Relaxed point defects in Cd3ZnO4 (Pmn21)

Each is one defect in a periodic cell, named by the atoms that it adds and removes. Nearby atoms may have rearranged, and its site needn't be the most stable one. Unless it was free, the lattice is the bulk crystal's, which may come from another functional.

One interstitial Zn atom (Cd60O80Zn21, charge +2), relaxed in r2SCAN:
161
Lattice="-14.1049 0 0 -7.0525 -6.1169 11.1405 -7.0525 12.2337 5.5703" pbc="T T T"
Zn -7.078 -1.062 2.771
Zn -14.087 -1.024 2.78
Cd -3.509 -0.996 2.816
Cd -10.605 -0.946 2.8
Cd -15.877 1.941 2.77
Cd -8.778 1.94 2.765
Cd -5.317 2.005 2.776
Cd -12.365 2.098 2.78
Zn -6.981 5.078 2.781
Cd -3.559 5.177 2.786
Zn -14.315 4.945 2.907
Cd -10.285 5.031 3.064
O -12.433 4.314 3.233
O -13.958 6.894 3.235
O -7.036 0.794 3.384
O -14.077 0.859 3.371
O -15.869 4.055 3.424
O -5.38 4.123 3.353
O -7.06 6.943 3.38
O -8.496 4.015 3.471
O -10.639 7.144 3.512
O -3.551 1.039 3.594
O -10.607 1.105 3.588
O -17.595 7.196 3.599
Cd -15.874 -2.055 5.545
Cd -8.874 -2.052 5.535
Cd -5.291 -2.052 5.485
Zn -17.637 1.019 5.545
Zn -10.595 1.028 5.547
Cd -12.321 4.093 5.519
Cd -14.1 7.073 5.532
Zn -10.569 7.179 5.522
Cd -12.343 -2.043 5.588
Cd -14.109 0.943 5.586
Cd -7.053 0.94 5.583
Cd -5.258 4.084 5.558
Cd -7.032 7.077 5.599
Zn -17.635 7.163 5.569
Cd -19.373 10.219 5.572
Cd -15.891 10.218 5.572
Cd -8.824 10.22 5.571
Cd -15.948 4.047 5.664
Cd -8.739 4.039 5.698
Cd -12.313 10.349 5.7
O -10.545 5.276 6.04
O -12.223 8.145 6.006
O -17.647 -0.867 6.088
O -8.947 1.92 6.146
O -12.229 1.992 6.099
O -5.167 1.961 6.12
O -19.261 8.099 6.147
O -15.962 8.08 6.084
O -8.939 8.085 6.099
O -10.595 -0.836 6.156
O -16.004 1.923 6.164
O -17.652 5.301 6.197
O -17.629 11.413 6.158
O -10.516 11.479 6.174
O -7.069 -1.115 6.327
O -14.109 5.039 6.308
O -14.126 -1.083 6.407
O -6.99 5.062 6.449
O -21.151 11.169 6.392
O -14.156 11.247 6.38
Cd -5.311 -4.158 8.244
Cd -15.91 -4.023 8.346
Cd -8.771 -4.041 8.337
Zn -7.059 -1.066 8.275
Cd -17.651 -0.953 8.28
Cd -19.409 2.021 8.31
Cd -12.373 2.023 8.32
Cd -8.841 2.011 8.346
Zn -14.112 5.058 8.29
Cd -10.575 5.14 8.291
Cd -15.874 8.13 8.311
Cd -12.357 8.104 8.267
Cd -8.767 8.133 8.328
Cd -12.369 -4.065 8.366
Zn -14.129 -1.039 8.367
Cd -10.589 -0.966 8.37
Cd -15.87 2.001 8.374
Zn -21.131 5.061 8.412
Cd -17.678 5.137 8.413
Cd -19.413 8.148 8.368
O -19.517 -2.01 8.82
O -12.471 10.222 8.828
O -12.482 -1.947 8.942
O -14.11 0.839 8.945
O -7.054 0.816 8.864
O -15.754 4.135 8.885
O -8.701 4.133 8.902
O -12.461 4.152 8.873
O -14.112 6.935 8.857
O -15.776 10.247 8.894
O -22.771 10.251 8.908
O -19.521 10.264 8.944
O -15.798 -1.915 8.987
O -8.682 -1.932 8.956
O -19.526 4.084 9.037
O -21.148 6.938 8.967
O -10.57 7.171 9.095
O -10.559 -4.959 9.177
O -17.666 1.041 9.198
O -10.608 1.069 9.181
O -17.633 7.178 9.174
Cd -19.388 -2.169 10.965
Cd -21.315 1.035 11.009
Cd -21.173 -5.173 11.126
Zn -17.633 -5.08 11.121
Cd -14.134 -5.078 11.129
Zn -10.567 -5.004 11.133
Cd -12.349 -1.991 11.15
Zn -17.589 1.075 11.124
Zn -10.63 1.064 11.141
Cd -22.958 4.127 11.125
Cd -15.871 4.108 11.109
Cd -12.328 4.101 11.097
Zn -17.644 7.14 11.135
Cd -14.129 7.072 11.076
Zn -10.576 7.149 11.062
Cd -15.981 -1.957 11.186
Cd -8.797 -1.974 11.156
Cd -14.101 0.98 11.151
Cd -19.378 3.983 11.24
Cd -21.154 7.056 11.185
O -12.231 8.066 11.616
O -19.288 -4.174 11.724
O -16.036 -4.08 11.706
O -12.23 -4.113 11.704
O -8.905 -4.082 11.706
O -10.563 -0.815 11.721
O -23.098 2.004 11.73
O -15.995 1.987 11.716
O -12.246 1.995 11.737
O -17.652 5.242 11.72
O -10.597 5.297 11.714
O -23.055 8.066 11.699
O -19.273 8.071 11.724
O -15.998 8.066 11.701
O -17.829 -0.782 11.923
O -19.335 1.772 11.929
O -14.102 5.057 11.934
O -14.163 -1.052 11.965
O -21.031 -0.987 12.004
O -21.149 5.001 11.978
Zn -19.458 -0.034 12.911
Cd -22.852 2.015 13.935
Cd -15.849 2.031 13.932
Cd -24.678 5.144 13.929
Zn -14.102 5.069 13.896
Zn -21.209 5.159 13.935
Cd -17.565 5.26 13.937
Cd -12.351 2.037 13.953
Cd -19.386 2.34 14.221
O -22.787 4.133 14.495
O -15.749 4.144 14.49
O -12.465 4.156 14.499
O -14.115 6.946 14.491
O -21.212 7.029 14.489
O -19.506 4.396 14.601
O -24.706 7.186 14.732

One O vacancy (Cd60O79Zn20, charge +2), relaxed in r2SCAN:
159
Lattice="-14.1049 0 0 -7.0525 -6.1169 11.1405 -7.0525 12.2337 5.5703" pbc="T T T"
Cd -12.347 1.597 2.626
Zn -14.527 5.318 2.641
Cd -15.882 2.007 2.747
Cd -10.163 5.366 2.68
Zn -14.129 -1.072 2.783
Zn -7.036 -1.055 2.771
Cd -10.527 -1.029 2.827
Cd -3.525 -0.969 2.793
Cd -8.775 1.991 2.752
Cd -5.313 1.99 2.779
Zn -7.001 5.052 2.785
Cd -3.598 5.148 2.805
O -7.08 6.933 3.349
O -14.158 0.822 3.405
O -7.056 0.811 3.374
O -15.782 4.122 3.372
O -8.633 4.087 3.399
O -5.415 4.102 3.385
O -14.111 6.989 3.389
O -10.558 1.067 3.61
O -3.527 1.065 3.597
O -17.637 7.177 3.594
O -10.594 7.219 3.601
Cd -15.891 -2.045 5.567
Cd -12.332 -2.04 5.57
Cd -8.824 -2.044 5.577
Cd -5.271 -2.027 5.556
Zn -17.641 1.035 5.555
Cd -14.147 0.953 5.617
Zn -10.574 1.016 5.576
Cd -7.058 0.958 5.582
Cd -15.922 4.085 5.598
Cd -8.798 4.067 5.615
Cd -5.271 4.083 5.601
Cd -14.116 7.13 5.615
Cd -7.048 7.091 5.572
Zn -17.646 7.173 5.565
Zn -10.582 7.187 5.573
Cd -19.378 10.227 5.567
Cd -15.91 10.244 5.579
Cd -12.326 10.228 5.572
Cd -8.824 10.237 5.589
Cd -12.28 4.06 6.039
O -17.629 -0.835 6.13
O -10.579 -0.85 6.143
O -12.232 1.932 6.143
O -16.011 1.976 6.15
O -8.953 1.956 6.148
O -5.174 1.961 6.132
O -10.548 5.301 6.136
O -19.281 8.108 6.131
O -16.011 8.114 6.129
O -12.22 8.099 6.133
O -8.934 8.105 6.117
O -17.641 5.303 6.157
O -17.655 11.439 6.193
O -10.579 11.417 6.152
O -14.129 5.068 6.347
O -14.11 -1.081 6.38
O -7.05 -1.074 6.369
O -7.043 5.069 6.392
O -21.145 11.213 6.395
O -14.114 11.173 6.381
Cd -19.406 -4.083 8.311
Cd -15.857 -4.11 8.328
Cd -12.365 -4.084 8.348
Cd -8.81 -4.101 8.32
Zn -14.115 -1.059 8.338
Zn -7.055 -1.053 8.321
Cd -17.635 -0.957 8.332
Cd -19.414 2.023 8.341
Zn -14.135 5.082 8.345
Cd -8.783 8.145 8.337
Cd -19.418 8.158 8.349
Cd -10.578 -0.989 8.355
Cd -12.367 1.929 8.416
Cd -15.869 2.023 8.365
Cd -8.801 2.011 8.358
Zn -21.132 5.08 8.355
Cd -17.637 5.162 8.374
Cd -10.5 5.18 8.41
Cd -15.855 8.125 8.35
Cd -12.362 8.153 8.355
O -12.439 4.121 8.771
O -19.516 -1.97 8.908
O -15.764 -1.985 8.886
O -12.47 -1.964 8.926
O -8.686 -1.983 8.902
O -7.05 0.816 8.919
O -19.506 4.135 8.923
O -15.751 4.141 8.919
O -8.659 4.126 8.927
O -14.099 6.939 8.92
O -21.153 6.951 8.935
O -15.711 10.237 8.934
O -22.807 10.254 8.923
O -19.514 10.29 8.922
O -12.454 10.263 8.915
O -14.143 0.807 8.961
O -10.583 -5.029 9.167
O -10.559 1.036 9.189
O -17.644 1.057 9.171
O -17.643 7.195 9.162
O -10.573 7.206 9.153
Cd -12.327 4.074 11.04
Cd -21.197 -5.154 11.06
Cd -14.101 -5.15 11.141
Zn -17.618 -5.074 11.089
Zn -10.591 -5.066 11.124
Cd -19.373 -2.011 11.095
Cd -15.868 -2.046 11.072
Cd -12.332 -2.021 11.133
Cd -8.85 -2.032 11.09
Cd -21.156 0.985 11.107
Zn -17.645 1.066 11.119
Cd -22.93 4.075 11.146
Cd -19.379 4.102 11.135
Cd -15.895 4.084 11.137
Cd -21.157 7.076 11.147
Cd -14.106 7.069 11.14
Zn -17.639 7.158 11.123
Zn -10.582 7.159 11.117
Cd -14.129 0.958 11.181
Zn -10.577 1.035 11.152
O -19.289 -4.126 11.67
O -16.002 -4.139 11.695
O -12.226 -4.135 11.71
O -8.937 -4.135 11.689
O -17.633 -0.837 11.72
O -10.57 -0.842 11.742
O -23.034 1.95 11.735
O -19.286 1.968 11.705
O -16.013 1.963 11.746
O -12.229 1.971 11.686
O -17.631 5.284 11.719
O -10.595 5.268 11.667
O -23.047 8.072 11.694
O -19.276 8.081 11.707
O -15.99 8.07 11.686
O -12.224 8.084 11.676
O -14.086 5.017 11.912
O -21.149 -1.075 11.962
O -14.129 -1.084 11.968
O -21.162 5.042 11.956
Cd -12.371 2.022 13.912
Cd -22.947 2.1 13.946
Cd -19.419 2.068 13.903
Zn -21.165 5.094 13.915
Zn -14.087 5.069 13.875
Cd -24.715 5.155 13.885
Cd -17.645 5.178 13.933
Cd -15.823 2.118 13.955
O -14.097 6.948 14.444
O -12.469 4.134 14.494
O -22.82 4.194 14.505
O -19.525 4.163 14.498
O -15.743 4.206 14.511
O -21.16 6.961 14.507
O -24.698 7.178 14.714

One interstitial O atom (Cd60O81Zn20, charge -2), relaxed in r2SCAN:
161
Lattice="-14.1049 0 0 -7.0525 -6.1169 11.1405 -7.0525 12.2337 5.5703" pbc="T T T"
Zn -14.116 -0.995 2.81
Zn -7.038 -0.996 2.806
Cd -10.578 -0.942 2.758
Cd -12.383 2.036 2.783
Cd -8.776 2.037 2.777
Cd -15.864 2.069 2.83
Cd -5.295 2.068 2.825
Zn -14.111 5.091 2.799
Cd -10.577 5.15 2.819
Zn -7.038 5.088 2.795
Cd -3.523 5.158 2.818
Cd -3.526 -0.915 2.892
O -14.031 6.978 3.326
O -7.125 6.974 3.325
O -14.124 0.869 3.428
O -7.036 0.868 3.423
O -12.477 4.144 3.368
O -8.676 4.144 3.365
O -15.75 4.176 3.447
O -5.402 4.174 3.445
O -10.578 1.091 3.565
O -17.632 7.189 3.614
O -3.529 1.123 3.693
O -10.575 7.111 3.689
Cd -12.322 -1.939 5.535
Cd -8.831 -1.939 5.533
Zn -10.577 1.102 5.527
Cd -14.05 7.105 5.536
Cd -7.107 7.104 5.535
Cd -15.891 -2.035 5.604
Cd -5.265 -2.036 5.603
Cd -7.024 1.02 5.649
Cd -12.336 4.146 5.58
Cd -8.822 4.148 5.577
Zn -17.634 7.174 5.583
Zn -10.576 7.158 5.613
Cd -19.395 10.246 5.557
Cd -15.87 10.247 5.558
Cd -12.32 10.187 5.628
Cd -8.834 10.188 5.626
Cd -14.139 1.02 5.654
Zn -17.64 1.097 5.669
Cd -19.351 4.123 5.676
Cd -15.912 4.122 5.677
O -10.576 -0.762 6.149
O -12.216 2.014 6.116
O -8.942 2.017 6.116
O -19.306 8.111 6.081
O -15.96 8.111 6.078
O -17.633 11.438 6.121
O -17.631 -0.819 6.164
O -10.579 5.275 6.233
O -12.21 8.076 6.239
O -8.946 8.077 6.24
O -19.274 2.012 6.269
O -16 2.009 6.268
O -17.632 5.342 6.278
O -10.577 11.367 6.262
O -14.116 -1.048 6.368
O -7.04 -1.046 6.368
O -14.106 5.097 6.423
O -7.053 5.097 6.422
O -21.152 11.199 6.424
O -14.11 11.198 6.421
Cd -12.31 -4.158 8.331
Cd -8.849 -4.155 8.331
Zn -14.072 -1.084 8.326
Zn -7.086 -1.079 8.326
Cd -12.315 2.075 8.329
Cd -8.843 2.078 8.329
Cd -19.466 8.19 8.293
Cd -15.799 8.19 8.289
Cd -19.426 -4.062 8.365
Cd -15.841 -4.064 8.366
Cd -10.579 -0.955 8.353
Cd -17.631 -0.939 8.386
Zn -21.135 5.092 8.395
Zn -14.132 5.093 8.397
Cd -10.582 5.166 8.436
Cd -12.364 8.158 8.431
Cd -8.795 8.158 8.433
Cd -19.461 2.033 8.537
Cd -15.799 2.033 8.536
Cd -17.633 5.226 8.538
O -14.001 0.795 8.847
O -15.735 -1.95 8.935
O -12.433 -2.025 8.909
O -8.724 -2.023 8.91
O -19.53 -1.948 8.935
O -7.157 0.799 8.851
O -19.515 10.307 8.9
O -15.746 10.306 8.898
O -19.516 4.178 9.002
O -15.75 4.178 9.002
O -12.477 4.163 8.964
O -8.685 4.165 8.965
O -21.146 6.971 8.982
O -14.119 6.972 8.981
O -22.794 10.288 8.965
O -12.468 10.288 8.964
O -17.632 7.358 9.081
O -17.635 -5.014 9.161
O -17.631 1.066 9.167
O -10.579 1.063 9.187
O -10.58 7.202 9.218
Zn -10.571 -5.164 11.137
Cd -21.164 -5.14 11.149
Cd -14.098 -5.139 11.149
Zn -17.638 -5.026 11.127
Cd -12.269 -2.111 11.114
Cd -8.883 -2.106 11.116
Cd -21.358 0.821 11.083
Cd -13.901 0.818 11.079
Zn -17.631 7.344 11.05
Cd -19.375 -1.961 11.16
Cd -15.886 -1.963 11.159
Zn -10.577 1.033 11.154
Zn -17.628 1.143 11.176
Cd -22.885 4.09 11.186
Cd -12.375 4.088 11.186
Cd -21.104 7.054 11.192
Cd -14.161 7.054 11.19
Zn -10.582 7.151 11.175
Cd -19.252 4.004 11.269
Cd -16.013 4.004 11.271
O -19.492 1.771 11.423
O -15.764 1.77 11.419
O -17.633 5.529 11.555
O -19.284 -4.109 11.703
O -15.985 -4.113 11.698
O -10.578 -0.85 11.738
O -10.579 5.263 11.703
O -23.026 8.071 11.719
O -12.242 8.071 11.719
O -19.292 8.203 11.7
O -15.973 8.203 11.7
O -12.188 -4.202 11.751
O -8.964 -4.196 11.755
O -17.63 -0.798 11.752
O -23.087 1.98 11.76
O -12.174 1.978 11.76
O -21.232 -1.178 11.983
O -14.027 -1.182 11.979
O -21.098 5.03 11.986
O -14.163 5.029 11.983
O -17.629 3.106 12.733
Cd -19.313 2.047 13.764
Cd -15.943 2.048 13.76
Cd -17.631 5.016 13.85
Zn -14.106 5.07 13.95
Cd -24.682 5.184 13.921
Cd -22.874 2.03 13.972
Cd -12.389 2.028 13.971
Zn -21.15 5.071 13.954
O -22.827 4.166 14.488
O -12.432 4.164 14.486
O -21.16 6.972 14.509
O -14.106 6.971 14.509
O -19.615 4.132 14.625
O -15.645 4.135 14.622
O -17.631 7.052 14.745

One Cd vacancy (Cd59O80Zn20, charge -2), relaxed in r2SCAN:
159
Lattice="-14.1049 0 0 -7.0525 -6.1169 11.1405 -7.0525 12.2337 5.5703" pbc="T T T"
Cd -15.781 1.947 2.671
Cd -12.431 1.949 2.68
Zn -14.108 -1.034 2.808
Cd -10.579 -0.959 2.81
Zn -7.055 -1.047 2.802
Cd -3.528 -0.96 2.812
Cd -8.824 2.017 2.79
Cd -5.282 2.014 2.789
Zn -14.109 5.047 2.803
Cd -10.615 5.104 2.809
Zn -7.049 5.074 2.79
Cd -3.49 5.105 2.809
O -7.054 0.838 3.369
O -15.727 4.09 3.379
O -12.487 4.094 3.38
O -8.695 4.146 3.358
O -5.407 4.142 3.359
O -14.107 6.926 3.409
O -7.052 6.947 3.388
O -14.108 0.808 3.486
O -10.606 1.077 3.611
O -3.498 1.077 3.609
O -10.599 7.149 3.614
O -17.61 7.151 3.613
Cd -15.892 -2.006 5.622
Cd -12.315 -2.005 5.619
Cd -8.838 -2.032 5.611
Cd -5.265 -2.031 5.61
Cd -7.053 0.981 5.574
Zn -17.62 1.062 5.561
Zn -10.589 1.061 5.563
Cd -15.867 4.084 5.583
Cd -12.342 4.085 5.583
Cd -8.824 4.121 5.57
Cd -5.278 4.119 5.572
Cd -14.106 7.068 5.619
Zn -17.628 7.17 5.58
Zn -10.587 7.167 5.581
Cd -7.053 7.165 5.607
Cd -15.882 10.16 5.59
Cd -12.328 10.159 5.592
Cd -19.411 10.332 5.575
Cd -8.797 10.33 5.575
Cd -14.106 0.979 5.665
O -8.938 1.997 6.133
O -5.167 1.995 6.132
O -19.247 8.135 6.116
O -8.967 8.133 6.116
O -17.636 -0.799 6.192
O -10.572 -0.799 6.193
O -15.999 1.981 6.198
O -12.211 1.981 6.197
O -17.622 5.286 6.155
O -10.586 5.283 6.157
O -15.981 8.058 6.216
O -12.231 8.057 6.219
O -17.579 11.394 6.168
O -10.63 11.392 6.17
O -14.103 -1.068 6.447
O -7.052 -1.041 6.384
O -7.051 5.101 6.375
O -14.105 11.119 6.407
O -14.105 5.05 6.454
O -21.157 11.056 6.489
Zn -7.056 -1.039 8.348
Cd -19.405 2.031 8.342
Cd -8.806 2.033 8.343
Zn -21.156 5.103 8.339
Cd -19.411 8.195 8.326
Cd -8.799 8.194 8.325
Cd -15.835 -4.081 8.369
Cd -12.372 -4.08 8.367
Cd -17.635 -0.962 8.401
Zn -14.106 -1.042 8.405
Cd -10.578 -0.961 8.401
Cd -15.856 2.029 8.398
Cd -12.354 2.029 8.398
Zn -14.108 5.1 8.427
Cd -17.641 5.177 8.365
Cd -10.57 5.175 8.366
Cd -19.4 -4.097 8.492
Cd -8.809 -4.098 8.496
Cd -15.819 8.122 8.45
Cd -12.393 8.122 8.453
O -19.523 -1.946 8.94
O -8.692 -1.945 8.941
O -7.054 0.848 8.926
O -19.526 4.152 8.915
O -15.77 4.154 8.923
O -12.444 4.155 8.922
O -8.683 4.154 8.916
O -21.158 6.978 8.92
O -15.751 -1.966 8.968
O -12.461 -1.967 8.968
O -14.105 0.84 8.978
O -22.818 10.276 8.998
O -19.5 10.277 8.995
O -15.749 10.263 8.957
O -12.466 10.264 8.956
O -14.107 6.934 9.133
O -17.644 1.08 9.196
O -10.566 1.081 9.198
O -17.661 7.198 9.179
O -10.551 7.197 9.178
Cd -21.157 0.98 11.136
Cd -22.926 4.1 11.133
Cd -19.383 4.098 11.131
Cd -15.932 4.071 11.135
Cd -12.274 4.07 11.134
Cd -21.158 7.093 11.137
Zn -10.568 7.176 11.149
Cd -14.105 -5.208 11.151
Zn -17.597 -5.074 11.159
Zn -10.616 -5.08 11.155
Cd -19.413 -2.045 11.167
Cd -15.908 -2.031 11.191
Cd -12.3 -2.032 11.19
Cd -8.797 -2.046 11.167
Zn -17.645 1.041 11.159
Cd -14.104 0.979 11.199
Zn -10.562 1.04 11.163
Zn -17.642 7.176 11.15
Cd -14.106 7.06 11.438
O -15.928 -4.152 11.72
O -12.282 -4.153 11.72
O -19.101 -4.065 11.724
O -9.11 -4.068 11.713
O -17.644 -0.817 11.744
O -10.565 -0.818 11.746
O -23.031 1.99 11.721
O -19.283 1.988 11.721
O -16.006 1.956 11.743
O -12.202 1.955 11.742
O -17.652 5.292 11.728
O -10.555 5.293 11.729
O -23.022 8.095 11.729
O -19.294 8.096 11.727
O -16.055 8.118 11.767
O -12.157 8.119 11.764
O -14.103 4.884 11.897
O -14.103 -1.065 11.966
O -21.158 -1.017 11.983
O -21.154 5.057 11.954
Cd -22.894 2.003 13.934
Cd -19.419 1.998 13.934
Zn -14.101 5.025 13.88
Cd -24.674 5.144 13.948
Zn -21.149 5.056 13.92
Cd -17.633 5.141 13.946
O -14.105 6.943 13.897
Cd -15.867 2.012 13.964
Cd -12.341 2.012 13.963
O -22.786 4.12 14.507
O -19.519 4.115 14.508
O -15.752 4.134 14.494
O -12.45 4.134 14.493
O -21.155 6.926 14.503
O -24.636 7.161 14.756
O -17.68 7.158 14.754
